Relaxed structures from a DFT study of a 6-layer stack of H-MoTe2 in AbA BcB AbA BcB AbA BcB stacking; sites lettered from the bottom, anions in capitals

They can include metastable forms, forms that only their symmetry keeps from distorting, and reference structures, such as a clean host or a free molecule. Many lattices were held, and may come from another functional.

A free-standing sheet (6 Mo and 12 Te atoms), relaxed in r2SCAN+rVV10:
18
Lattice="3.0624 -1.7681 0 3.0624 1.7681 0 0 0 52" pbc="T T F"
Te 0 0 6.303
Mo 2.042 0 8.1
Te 0 0 9.9
Te 2.042 0 13.467
Mo 4.083 0 15.265
Te 2.042 0 17.064
Te 0 0 20.624
Mo 2.042 0 22.422
Te 0 0 24.221
Te 2.042 0 27.779
Mo 4.083 0 29.577
Te 2.042 0 31.376
Te 0 0 34.935
Mo 2.042 0 36.734
Te 0 0 38.532
Te 2.042 0 42.102
Mo 4.083 0 43.9
Te 2.042 0 45.698

A free-standing sheet (6 Mo and 12 Te atoms), relaxed in rev-vdW-DF2:
18
Lattice="3.0509 -1.7614 0 3.0509 1.7614 0 0 0 52" pbc="T T F"
Te 0 0 6.489
Mo 2.034 0 8.303
Te 0 0 10.123
Te 2.034 0 13.562
Mo 4.068 0 15.38
Te 2.034 0 17.197
Te 0 0 20.641
Mo 2.034 0 22.459
Te 0 0 24.278
Te 2.034 0 27.722
Mo 4.068 0 29.54
Te 2.034 0 31.357
Te 0 0 34.801
Mo 2.034 0 36.619
Te 0 0 38.437
Te 2.034 0 41.88
Mo 4.068 0 43.697
Te 2.034 0 45.513

A free-standing sheet (6 Mo and 12 Te atoms), relaxed in optB86b-vdW:
18
Lattice="3.047 -1.7592 0 3.047 1.7592 0 0 0 52" pbc="T T F"
Te 0 0 6.468
Mo 2.031 0 8.283
Te 0 0 10.103
Te 2.031 0 13.55
Mo 4.063 0 15.368
Te 2.031 0 17.186
Te 0 0 20.637
Mo 2.031 0 22.456
Te 0 0 24.274
Te 2.031 0 27.726
Mo 4.063 0 29.544
Te 2.031 0 31.362
Te 0 0 34.813
Mo 2.031 0 36.631
Te 0 0 38.45
Te 2.031 0 41.899
Mo 4.063 0 43.717
Te 2.031 0 45.534

A free-standing sheet (6 Mo and 12 Te atoms), relaxed in LDA:
18
Lattice="3.0005 -1.7324 0 3.0005 1.7324 0 0 0 52" pbc="T T F"
Te 0 0 6.835
Mo 2 0 8.634
Te 0 0 10.439
Te 2 0 13.769
Mo 4.001 0 15.571
Te 2 0 17.374
Te 0 0 20.719
Mo 2 0 22.523
Te 0 0 24.326
Te 2 0 27.673
Mo 4.001 0 29.476
Te 2 0 31.278
Te 0 0 34.624
Mo 2 0 36.427
Te 0 0 38.231
Te 2 0 41.565
Mo 4.001 0 43.367
Te 2 0 45.169
